Relaxed structures from a DFT study of an adlayer of atomic Ir on Al/Ir-terminated IrAl(110)

They can include metastable forms and reference structures, such as a clean host or a free molecule. Learned potentials proposed many of the starting structures, and made any amorphous part.

A slab (Al32Ir42), relaxed in rev-vdW-DF2 with the first 32 atoms held:
74
Lattice="10.4141 0 0 -3.4714 9.8185 0 0 0 22.5" pbc="T T F"
Ir 0.868 1.227 6
Al 3.471 1.227 6
Ir 6.075 1.227 6
Al 8.678 1.227 6
Al 0 3.682 6
Ir 2.603 3.682 6
Al 5.207 3.682 6
Ir 7.81 3.682 6
Ir -0.868 6.136 6
Al 1.736 6.136 6
Ir 4.339 6.136 6
Al 6.943 6.136 6
Al -1.736 8.591 6
Ir 0.868 8.591 6
Al 3.471 8.591 6
Ir 6.075 8.591 6
Al 0 0 8.126
Ir 2.603 0 8.126
Al 5.207 0 8.126
Ir 7.81 0 8.126
Ir -0.868 2.455 8.126
Al 1.736 2.455 8.126
Ir 4.339 2.455 8.126
Al 6.943 2.455 8.126
Al -1.736 4.909 8.126
Ir 0.868 4.909 8.126
Al 3.471 4.909 8.126
Ir 6.075 4.909 8.126
Ir -2.603 7.364 8.126
Al 0 7.364 8.126
Ir 2.603 7.364 8.126
Al 5.207 7.364 8.126
Ir 0.837 1.224 10.242
Al 3.446 1.189 10.223
Al 0.02 3.743 10.244
Ir 2.609 3.691 10.19
Ir 7.816 3.685 10.21
Ir 4.373 6.116 10.191
Ir -0.853 6.157 10.244
Ir 0.857 8.593 10.24
Ir 6.061 8.605 10.219
Ir 6.047 1.201 10.266
Al 8.635 1.195 10.278
Al 5.255 3.708 10.281
Al 1.737 6.147 10.267
Al 6.995 6.148 10.284
Al -1.734 8.59 10.284
Al 3.449 8.578 10.271
Ir 4.191 2.479 12.221
Ir 9.465 2.584 12.225
Al 5.163 7.307 12.269
Ir 2.56 7.355 12.301
Ir 2.679 0.001 12.374
Al 1.617 2.442 12.359
Al 6.837 2.402 12.361
Ir 6.217 4.939 12.374
Ir 0.856 4.957 12.385
Al 3.463 4.975 12.351
Ir -2.553 7.407 12.352
Ir 4.323 9.735 12.394
Al 0.063 0.026 12.457
Al 0.013 7.388 12.556
Al -1.638 5.116 12.679
Al 1.768 9.712 12.682
Ir 2.729 3.595 14.241
Ir 6.055 8.318 14.23
Ir 7.983 3.445 14.283
Ir 4.62 5.971 14.264
Ir 9.223 1.083 14.432
Ir 5.352 3.407 14.441
Ir 1.425 1.033 14.475
Ir 6.585 1.107 14.508
Ir 4.008 1.225 14.476
Ir 0.154 3.255 14.487

A slab (Al32Ir44), relaxed in rev-vdW-DF2 with the first 32 atoms held:
76
Lattice="10.4141 0 0 -3.4714 9.8185 0 0 0 22.5" pbc="T T F"
Ir 0.868 1.227 6
Al 3.471 1.227 6
Ir 6.075 1.227 6
Al 8.678 1.227 6
Al 0 3.682 6
Ir 2.603 3.682 6
Al 5.207 3.682 6
Ir 7.81 3.682 6
Ir -0.868 6.136 6
Al 1.736 6.136 6
Ir 4.339 6.136 6
Al 6.943 6.136 6
Al -1.736 8.591 6
Ir 0.868 8.591 6
Al 3.471 8.591 6
Ir 6.075 8.591 6
Al 0 0 8.126
Ir 2.603 0 8.126
Al 5.207 0 8.126
Ir 7.81 0 8.126
Ir -0.868 2.455 8.126
Al 1.736 2.455 8.126
Ir 4.339 2.455 8.126
Al 6.943 2.455 8.126
Al -1.736 4.909 8.126
Ir 0.868 4.909 8.126
Al 3.471 4.909 8.126
Ir 6.075 4.909 8.126
Ir -2.603 7.364 8.126
Al 0 7.364 8.126
Ir 2.603 7.364 8.126
Al 5.207 7.364 8.126
Ir 0.865 1.226 10.245
Al -0.007 3.649 10.23
Ir 2.592 3.681 10.247
Ir -0.874 6.124 10.183
Al 1.746 6.129 10.216
Ir 4.336 6.147 10.247
Ir 0.877 8.6 10.183
Al 3.5 8.608 10.23
Ir 6.075 8.594 10.245
Al 3.438 1.211 10.261
Ir 6.064 1.249 10.259
Al 8.691 1.218 10.276
Al 5.189 3.694 10.258
Ir 7.786 3.684 10.259
Al 6.947 6.172 10.262
Al -1.752 8.602 10.286
Ir 0.766 4.936 12.242
Al -0.09 7.426 12.232
Ir 2.543 7.449 12.242
Ir 4.251 2.463 12.31
Ir 6.037 4.987 12.31
Ir 2.58 0.045 12.374
Al 5.244 0.056 12.409
Ir -0.786 2.409 12.356
Al 7.009 2.406 12.43
Al 8.636 4.854 12.409
Al 3.411 4.951 12.433
Ir 7.759 7.369 12.374
Ir 4.408 9.754 12.356
Al -3.428 9.787 12.551
Al 1.709 2.39 12.699
Al 5.258 7.408 12.7
Ir -0.613 6.147 14.252
Ir 0.943 8.344 14.252
Ir 5.795 3.263 14.444
Ir 4.369 1.074 14.527
Ir 3.136 3.457 14.503
Ir 0.486 3.746 14.544
Ir 7.385 5.337 14.528
Ir 4.727 5.706 14.504
Ir 2.049 5.913 14.482
Ir 3.572 8.108 14.544
Ir 6.924 0.863 14.614
Ir 8.434 2.998 14.614

A slab (Al32Ir44), relaxed in rev-vdW-DF2 with the first 32 atoms held:
76
Lattice="10.4141 0 0 -3.4714 9.8185 0 0 0 22.5" pbc="T T F"
Ir 0.868 1.227 6
Al 3.471 1.227 6
Ir 6.075 1.227 6
Al 8.678 1.227 6
Al 0 3.682 6
Ir 2.603 3.682 6
Al 5.207 3.682 6
Ir 7.81 3.682 6
Ir -0.868 6.136 6
Al 1.736 6.136 6
Ir 4.339 6.136 6
Al 6.943 6.136 6
Al -1.736 8.591 6
Ir 0.868 8.591 6
Al 3.471 8.591 6
Ir 6.075 8.591 6
Al 0 0 8.126
Ir 2.603 0 8.126
Al 5.207 0 8.126
Ir 7.81 0 8.126
Ir -0.868 2.455 8.126
Al 1.736 2.455 8.126
Ir 4.339 2.455 8.126
Al 6.943 2.455 8.126
Al -1.736 4.909 8.126
Ir 0.868 4.909 8.126
Al 3.471 4.909 8.126
Ir 6.075 4.909 8.126
Ir -2.603 7.364 8.126
Al 0 7.364 8.126
Ir 2.603 7.364 8.126
Al 5.207 7.364 8.126
Ir 0.86 1.232 10.181
Al 3.484 1.24 10.24
Ir 6.06 1.201 10.246
Ir 2.619 3.711 10.243
Al 5.197 3.671 10.24
Ir 7.82 3.675 10.186
Al 6.95 6.149 10.241
Ir -0.848 6.16 10.246
Al -1.744 8.575 10.24
Ir 6.053 8.566 10.243
Al 8.641 1.174 10.268
Al 0.037 3.735 10.268
Ir 4.364 6.119 10.255
Al 1.743 6.151 10.283
Ir 0.841 8.61 10.255
Al 3.46 8.579 10.282
Ir 2.555 0.034 12.269
Ir -0.857 2.447 12.258
Al 6.964 2.425 12.28
Al 1.726 2.485 12.27
Ir 4.34 2.458 12.336
Al -1.701 4.899 12.281
Ir 6.122 4.875 12.272
Ir 2.6 7.366 12.283
Ir 7.808 7.362 12.336
Al 6.911 9.817 12.271
Ir 0.9 4.958 12.457
Ir 4.304 9.771 12.458
Al 3.475 4.977 12.616
Al 5.143 7.336 12.617
Al 0.057 7.392 12.626
Al 1.728 9.755 12.624
Ir 0.996 1.136 14.277
Ir 7.65 3.793 14.291
Ir 6.107 1.543 14.362
Ir 2.542 3.386 14.358
Ir -1.158 6 14.364
Ir 6.333 8.745 14.358
Ir 3.615 0.848 14.566
Ir 8.783 1.406 14.595
Ir -0.136 3.524 14.595
Ir 5.032 4.082 14.568
Ir 6.506 6.166 14.569
Ir -1.33 8.582 14.567

A slab (Al32Ir44), relaxed in rev-vdW-DF2 with the first 32 atoms held:
76
Lattice="10.4141 0 0 -3.4714 9.8185 0 0 0 22.5" pbc="T T F"
Ir 0.868 1.227 6
Al 3.471 1.227 6
Ir 6.075 1.227 6
Al 8.678 1.227 6
Al 0 3.682 6
Ir 2.603 3.682 6
Al 5.207 3.682 6
Ir 7.81 3.682 6
Ir -0.868 6.136 6
Al 1.736 6.136 6
Ir 4.339 6.136 6
Al 6.943 6.136 6
Al -1.736 8.591 6
Ir 0.868 8.591 6
Al 3.471 8.591 6
Ir 6.075 8.591 6
Al 0 0 8.126
Ir 2.603 0 8.126
Al 5.207 0 8.126
Ir 7.81 0 8.126
Ir -0.868 2.455 8.126
Al 1.736 2.455 8.126
Ir 4.339 2.455 8.126
Al 6.943 2.455 8.126
Al -1.736 4.909 8.126
Ir 0.868 4.909 8.126
Al 3.471 4.909 8.126
Ir 6.075 4.909 8.126
Ir -2.603 7.364 8.126
Al 0 7.364 8.126
Ir 2.603 7.364 8.126
Al 5.207 7.364 8.126
Ir 0.859 1.243 10.172
Al 8.663 1.223 10.191
Ir 2.608 3.701 10.247
Ir 7.816 3.673 10.223
Ir 0.874 8.591 10.246
Al 3.445 8.572 10.229
Ir 6.082 8.578 10.195
Al 3.466 1.215 10.289
Ir 6.052 1.218 10.267
Al 0.03 3.744 10.267
Al 5.186 3.653 10.259
Ir 4.339 6.119 10.26
Al 6.959 6.148 10.266
Ir -0.86 6.161 10.258
Al 1.726 6.166 10.307
Al -1.716 8.602 10.264
Ir -0.8 2.391 12.21
Ir 4.387 9.768 12.215
Al 1.78 2.382 12.323
Ir 6.102 4.842 12.279
Al -3.415 9.74 12.304
Ir -0.865 9.775 12.322
Al 6.961 2.411 12.411
Ir 4.299 2.496 12.401
Al 8.68 4.838 12.372
Ir 0.849 4.997 12.424
Al 5.216 7.331 12.398
Ir -2.581 7.368 12.357
Ir 2.579 7.493 12.385
Al 3.381 5.028 12.489
Al 5.098 0.069 12.611
Al 0.017 7.408 12.664
Ir 0.584 1.319 14.254
Ir 2.197 3.639 14.328
Ir 5.837 8.9 14.313
Ir 8.354 1.574 14.443
Ir -1.387 6.103 14.411
Ir 5.727 1.912 14.54
Ir -0.452 3.687 14.479
Ir 7.318 3.984 14.498
Ir 4.675 4.385 14.499
Ir 6.396 6.356 14.485
Ir 3.208 9.367 14.484
Ir 3.905 6.884 14.576

A slab (Al32Ir44), relaxed in rev-vdW-DF2 with the first 32 atoms held:
76
Lattice="10.4141 0 0 -3.4714 9.8185 0 0 0 22.5" pbc="T T F"
Ir 0.868 1.227 6
Al 3.471 1.227 6
Ir 6.075 1.227 6
Al 8.678 1.227 6
Al 0 3.682 6
Ir 2.603 3.682 6
Al 5.207 3.682 6
Ir 7.81 3.682 6
Ir -0.868 6.136 6
Al 1.736 6.136 6
Ir 4.339 6.136 6
Al 6.943 6.136 6
Al -1.736 8.591 6
Ir 0.868 8.591 6
Al 3.471 8.591 6
Ir 6.075 8.591 6
Al 0 0 8.126
Ir 2.603 0 8.126
Al 5.207 0 8.126
Ir 7.81 0 8.126
Ir -0.868 2.455 8.126
Al 1.736 2.455 8.126
Ir 4.339 2.455 8.126
Al 6.943 2.455 8.126
Al -1.736 4.909 8.126
Ir 0.868 4.909 8.126
Al 3.471 4.909 8.126
Ir 6.075 4.909 8.126
Ir -2.603 7.364 8.126
Al 0 7.364 8.126
Ir 2.603 7.364 8.126
Al 5.207 7.364 8.126
Ir 0.864 1.234 10.191
Ir 6.063 1.224 10.227
Al 0.02 3.716 10.244
Al 5.205 3.676 10.233
Ir 7.83 3.662 10.208
Ir 4.353 6.125 10.249
Ir -0.866 6.154 10.24
Al 6.966 6.156 10.241
Ir 0.852 8.599 10.239
Ir 6.059 8.572 10.223
Al 3.454 1.201 10.262
Al 8.636 1.174 10.258
Ir 2.604 3.699 10.263
Al 1.725 6.166 10.268
Al -1.714 8.606 10.298
Al 3.437 8.594 10.271
Ir -0.769 2.365 12.232
Ir 6.156 4.878 12.25
Ir 4.359 2.405 12.276
Al 8.699 4.828 12.342
Ir 2.514 7.435 12.324
Al -3.4 9.737 12.282
Ir 2.667 0.044 12.391
Al 6.994 2.408 12.368
Al 1.781 2.566 12.445
Ir 0.826 5.023 12.387
Al 3.445 4.995 12.436
Al 5.15 7.355 12.431
Ir 7.811 7.355 12.355
Ir 4.266 9.782 12.391
Al -0.02 7.464 12.653
Al 1.709 9.767 12.763
Ir 0.699 1.225 14.27
Ir 5.969 8.854 14.294
Ir 5.764 1.773 14.431
Ir 7.401 3.896 14.412
Ir 4.738 4.227 14.446
Ir -1.356 6.061 14.383
Ir 8.483 1.506 14.505
Ir 3.117 2.138 14.545
Ir -0.4 3.626 14.481
Ir 6.342 6.312 14.485
Ir 3.767 6.612 14.497
Ir 2.08 4.499 14.589

A slab (Al32Ir46), relaxed in rev-vdW-DF2 with the first 32 atoms held:
78
Lattice="10.4141 0 0 -3.4714 9.8185 0 0 0 22.5" pbc="T T F"
Ir 0.868 1.227 6
Al 3.471 1.227 6
Ir 6.075 1.227 6
Al 8.678 1.227 6
Al 0 3.682 6
Ir 2.603 3.682 6
Al 5.207 3.682 6
Ir 7.81 3.682 6
Ir -0.868 6.136 6
Al 1.736 6.136 6
Ir 4.339 6.136 6
Al 6.943 6.136 6
Al -1.736 8.591 6
Ir 0.868 8.591 6
Al 3.471 8.591 6
Ir 6.075 8.591 6
Al 0 0 8.126
Ir 2.603 0 8.126
Al 5.207 0 8.126
Ir 7.81 0 8.126
Ir -0.868 2.455 8.126
Al 1.736 2.455 8.126
Ir 4.339 2.455 8.126
Al 6.943 2.455 8.126
Al -1.736 4.909 8.126
Ir 0.868 4.909 8.126
Al 3.471 4.909 8.126
Ir 6.075 4.909 8.126
Ir -2.603 7.364 8.126
Al 0 7.364 8.126
Ir 2.603 7.364 8.126
Al 5.207 7.364 8.126
Ir 0.866 1.24 10.221
Ir 6.075 1.238 10.236
Al 8.68 1.234 10.212
Ir 7.803 3.691 10.245
Ir -0.864 6.134 10.247
Al 1.725 6.11 10.245
Ir 4.336 6.134 10.248
Al 6.945 6.131 10.248
Ir 0.882 8.583 10.21
Al 3.489 8.601 10.249
Ir 6.077 8.588 10.2
Al 3.445 1.208 10.273
Al 0.013 3.689 10.252
Ir 2.6 3.677 10.258
Al 5.198 3.682 10.262
Al -1.708 8.607 10.265
Ir -0.866 2.45 12.246
Ir 7.908 0.032 12.305
Ir 4.309 2.435 12.31
Ir 0.854 4.88 12.341
Ir 6.065 4.902 12.332
Ir 2.521 7.376 12.259
Ir 7.774 7.362 12.282
Al -3.385 9.797 12.322
Al 5.247 0.019 12.357
Al 5.163 7.348 12.411
Ir -0.849 9.812 12.352
Al 6.931 2.446 12.464
Al -1.716 4.887 12.481
Al 3.468 4.913 12.474
Al -0.11 7.359 12.493
Al 1.754 2.36 12.69
Ir 6.451 8.418 14.33
Ir 1.19 8.457 14.321
Ir 0.038 1.236 14.415
Ir 5.077 1.239 14.508
Ir 7.713 5.997 14.518
Ir 3.869 8.281 14.455
Ir 7.622 1.255 14.588
Ir 3.755 3.559 14.595
Ir -0.157 5.925 14.582
Ir 5.015 5.87 14.574
Ir 2.442 6.127 14.567
Ir 9.042 3.417 14.654
Ir 1.212 3.719 14.708
Ir 6.499 3.696 14.656

A slab (Al32Ir46), relaxed in rev-vdW-DF2 with the first 32 atoms held:
78
Lattice="10.4141 0 0 -3.4714 9.8185 0 0 0 22.5" pbc="T T F"
Ir 0.868 1.227 6
Al 3.471 1.227 6
Ir 6.075 1.227 6
Al 8.678 1.227 6
Al 0 3.682 6
Ir 2.603 3.682 6
Al 5.207 3.682 6
Ir 7.81 3.682 6
Ir -0.868 6.136 6
Al 1.736 6.136 6
Ir 4.339 6.136 6
Al 6.943 6.136 6
Al -1.736 8.591 6
Ir 0.868 8.591 6
Al 3.471 8.591 6
Ir 6.075 8.591 6
Al 0 0 8.126
Ir 2.603 0 8.126
Al 5.207 0 8.126
Ir 7.81 0 8.126
Ir -0.868 2.455 8.126
Al 1.736 2.455 8.126
Ir 4.339 2.455 8.126
Al 6.943 2.455 8.126
Al -1.736 4.909 8.126
Ir 0.868 4.909 8.126
Al 3.471 4.909 8.126
Ir 6.075 4.909 8.126
Ir -2.603 7.364 8.126
Al 0 7.364 8.126
Ir 2.603 7.364 8.126
Al 5.207 7.364 8.126
Al -0.008 3.662 10.225
Ir 2.596 3.678 10.233
Al 5.199 3.662 10.225
Ir 7.803 3.678 10.233
Ir -0.872 6.137 10.208
Ir 4.335 6.137 10.208
Ir 0.889 8.597 10.236
Ir 6.096 8.598 10.236
Ir 0.876 1.218 10.266
Al 3.477 1.211 10.262
Ir 6.083 1.218 10.266
Al 8.684 1.211 10.262
Al 1.755 6.16 10.254
Al 6.963 6.16 10.254
Al -1.715 8.595 10.28
Al 3.492 8.595 10.28
Ir 0.79 4.933 12.245
Ir 5.997 4.933 12.245
Ir 4.325 2.45 12.307
Ir 9.533 2.45 12.307
Al -0.08 7.363 12.347
Al 5.127 7.363 12.347
Al 1.749 2.46 12.441
Al 6.956 2.46 12.441
Al 3.387 4.87 12.413
Al 8.594 4.87 12.413
Ir 2.607 7.348 12.367
Ir 7.814 7.348 12.367
Ir -0.768 9.809 12.368
Ir 4.439 9.81 12.368
Al -3.328 9.786 12.49
Al 1.878 9.786 12.49
Ir -0.611 5.894 14.341
Ir 4.596 5.894 14.341
Ir 0.973 8.253 14.317
Ir 6.18 8.253 14.317
Ir 3.236 3.395 14.549
Ir 0.647 3.527 14.499
Ir 5.854 3.527 14.498
Ir 1.988 5.791 14.52
Ir 7.195 5.791 14.52
Ir 4.551 1.07 14.564
Ir 9.757 1.069 14.564
Ir 1.887 1.154 14.584
Ir 7.094 1.153 14.585
Ir 8.444 3.396 14.55

A slab (Al32Ir46), relaxed in rev-vdW-DF2 with the first 32 atoms held:
78
Lattice="10.4141 0 0 -3.4714 9.8185 0 0 0 22.5" pbc="T T F"
Ir 0.868 1.227 6
Al 3.471 1.227 6
Ir 6.075 1.227 6
Al 8.678 1.227 6
Al 0 3.682 6
Ir 2.603 3.682 6
Al 5.207 3.682 6
Ir 7.81 3.682 6
Ir -0.868 6.136 6
Al 1.736 6.136 6
Ir 4.339 6.136 6
Al 6.943 6.136 6
Al -1.736 8.591 6
Ir 0.868 8.591 6
Al 3.471 8.591 6
Ir 6.075 8.591 6
Al 0 0 8.126
Ir 2.603 0 8.126
Al 5.207 0 8.126
Ir 7.81 0 8.126
Ir -0.868 2.455 8.126
Al 1.736 2.455 8.126
Ir 4.339 2.455 8.126
Al 6.943 2.455 8.126
Al -1.736 4.909 8.126
Ir 0.868 4.909 8.126
Al 3.471 4.909 8.126
Ir 6.075 4.909 8.126
Ir -2.603 7.364 8.126
Al 0 7.364 8.126
Ir 2.603 7.364 8.126
Al 5.207 7.364 8.126
Al 5.197 3.642 10.249
Al 0.006 3.678 10.222
Ir 7.807 3.69 10.229
Ir -0.875 6.136 10.23
Ir 4.324 6.128 10.197
Al 6.94 6.14 10.193
Al -1.703 8.612 10.245
Ir 6.077 8.61 10.197
Ir 0.888 1.232 10.265
Al 3.513 1.197 10.275
Ir 6.091 1.209 10.256
Al 8.678 1.216 10.258
Ir 2.607 3.66 10.267
Al 1.747 6.138 10.258
Ir 0.89 8.58 10.257
Al 3.463 8.595 10.306
Ir 6.001 4.98 12.235
Ir 7.726 7.415 12.236
Ir -0.884 2.503 12.285
Ir 0.821 4.906 12.286
Al 5.123 7.429 12.281
Ir 7.865 0.021 12.371
Al 0.078 0.057 12.45
Ir 4.415 2.358 12.382
Al 6.964 2.516 12.406
Al 8.622 4.951 12.429
Al -0.044 7.322 12.412
Ir 2.605 7.298 12.37
Ir -0.764 9.772 12.374
Al 1.818 2.393 12.462
Al 3.45 4.809 12.451
Al 1.812 9.749 12.798
Ir 4.624 6.101 14.304
Ir 6.215 8.338 14.306
Ir 9.459 1.096 14.531
Ir 6.75 1.253 14.48
Ir 0.619 3.23 14.499
Ir 8.351 3.47 14.486
Ir 5.756 3.694 14.498
Ir 2.128 5.413 14.532
Ir -0.483 5.682 14.49
Ir 7.257 5.916 14.506
Ir 1.086 7.913 14.493
Ir -1.548 8.057 14.501
Ir 1.649 0.831 14.601
Ir 3.228 3.041 14.605

A slab (Al32Ir48), relaxed in rev-vdW-DF2 with the first 32 atoms held:
80
Lattice="10.4141 0 0 -3.4714 9.8185 0 0 0 22.5" pbc="T T F"
Ir 0.868 1.227 6
Al 3.471 1.227 6
Ir 6.075 1.227 6
Al 8.678 1.227 6
Al 0 3.682 6
Ir 2.603 3.682 6
Al 5.207 3.682 6
Ir 7.81 3.682 6
Ir -0.868 6.136 6
Al 1.736 6.136 6
Ir 4.339 6.136 6
Al 6.943 6.136 6
Al -1.736 8.591 6
Ir 0.868 8.591 6
Al 3.471 8.591 6
Ir 6.075 8.591 6
Al 0 0 8.126
Ir 2.603 0 8.126
Al 5.207 0 8.126
Ir 7.81 0 8.126
Ir -0.868 2.455 8.126
Al 1.736 2.455 8.126
Ir 4.339 2.455 8.126
Al 6.943 2.455 8.126
Al -1.736 4.909 8.126
Ir 0.868 4.909 8.126
Al 3.471 4.909 8.126
Ir 6.075 4.909 8.126
Ir -2.603 7.364 8.126
Al 0 7.364 8.126
Ir 2.603 7.364 8.126
Al 5.207 7.364 8.126
Ir 0.86 1.233 10.218
Ir 6.067 1.233 10.218
Al 1.754 6.132 10.237
Al 6.961 6.132 10.237
Al -1.768 8.563 10.195
Ir 0.834 8.587 10.23
Al 3.44 8.563 10.195
Ir 6.041 8.587 10.23
Al 3.48 1.242 10.29
Al 8.687 1.242 10.29
Al 0.036 3.678 10.256
Ir 2.639 3.68 10.27
Al 5.244 3.678 10.256
Ir 7.846 3.68 10.27
Ir -0.853 6.131 10.254
Ir 4.354 6.131 10.254
Ir 0.927 4.926 12.312
Ir 6.134 4.926 12.312
Ir 2.562 7.369 12.313
Ir 7.769 7.369 12.313
Ir -1.058 9.776 12.258
Ir 4.149 9.776 12.258
Ir -0.707 2.474 12.396
Ir 4.5 2.474 12.396
Al 1.552 9.765 12.375
Al 6.759 9.765 12.375
Al 1.913 2.462 12.477
Al 7.12 2.462 12.478
Al -1.634 4.899 12.467
Al 3.573 4.899 12.467
Al -0.019 7.355 12.474
Al 5.188 7.355 12.474
Ir 0.968 0.953 14.32
Ir 6.175 0.953 14.32
Ir 3.577 0.846 14.476
Ir 8.784 0.847 14.476
Ir 2.588 5.867 14.544
Ir 7.795 5.868 14.544
Ir 1.342 8.335 14.511
Ir 6.549 8.335 14.511
Ir -1.241 8.376 14.511
Ir 3.966 8.376 14.511
Ir 1.243 3.61 14.599
Ir 6.45 3.61 14.599
Ir -0.048 5.916 14.587
Ir 5.159 5.916 14.587
Ir 3.825 3.553 14.691
Ir 9.032 3.553 14.691

A slab (Al32Ir48), relaxed in rev-vdW-DF2 with the first 32 atoms held:
80
Lattice="10.4141 0 0 -3.4714 9.8185 0 0 0 22.5" pbc="T T F"
Ir 0.868 1.227 6
Al 3.471 1.227 6
Ir 6.075 1.227 6
Al 8.678 1.227 6
Al 0 3.682 6
Ir 2.603 3.682 6
Al 5.207 3.682 6
Ir 7.81 3.682 6
Ir -0.868 6.136 6
Al 1.736 6.136 6
Ir 4.339 6.136 6
Al 6.943 6.136 6
Al -1.736 8.591 6
Ir 0.868 8.591 6
Al 3.471 8.591 6
Ir 6.075 8.591 6
Al 0 0 8.126
Ir 2.603 0 8.126
Al 5.207 0 8.126
Ir 7.81 0 8.126
Ir -0.868 2.455 8.126
Al 1.736 2.455 8.126
Ir 4.339 2.455 8.126
Al 6.943 2.455 8.126
Al -1.736 4.909 8.126
Ir 0.868 4.909 8.126
Al 3.471 4.909 8.126
Ir 6.075 4.909 8.126
Ir -2.603 7.364 8.126
Al 0 7.364 8.126
Ir 2.603 7.364 8.126
Al 5.207 7.364 8.126
Ir 0.862 1.234 10.217
Ir 6.069 1.234 10.217
Al 1.754 6.133 10.238
Al 6.961 6.133 10.238
Al -1.766 8.564 10.198
Ir 0.836 8.587 10.23
Al 3.441 8.564 10.198
Ir 6.043 8.587 10.23
Al 3.482 1.243 10.286
Al 8.688 1.243 10.287
Al 0.037 3.679 10.255
Ir 2.64 3.68 10.271
Al 5.244 3.679 10.255
Ir 7.847 3.68 10.271
Ir -0.852 6.131 10.255
Ir 4.355 6.131 10.255
Ir 0.927 4.923 12.311
Ir 6.134 4.923 12.311
Ir 2.564 7.369 12.313
Ir 7.771 7.369 12.314
Ir -1.05 9.783 12.256
Ir 4.157 9.784 12.257
Ir -0.711 2.473 12.395
Ir 4.496 2.474 12.394
Al 1.557 9.768 12.374
Al 6.764 9.768 12.374
Al 1.909 2.466 12.476
Al 7.116 2.466 12.477
Al -1.636 4.902 12.472
Al 3.571 4.902 12.471
Al -0.017 7.357 12.475
Al 5.19 7.357 12.475
Ir 0.972 0.962 14.316
Ir 6.179 0.963 14.316
Ir 3.581 0.853 14.48
Ir 8.788 0.853 14.481
Ir 1.347 8.342 14.509
Ir 6.554 8.342 14.509
Ir -1.238 8.384 14.511
Ir 3.969 8.385 14.51
Ir 1.262 3.622 14.602
Ir 6.468 3.623 14.603
Ir -0.031 5.92 14.59
Ir 2.604 5.883 14.551
Ir 5.176 5.921 14.59
Ir 7.811 5.884 14.552
Ir 3.842 3.562 14.694
Ir 9.048 3.563 14.693
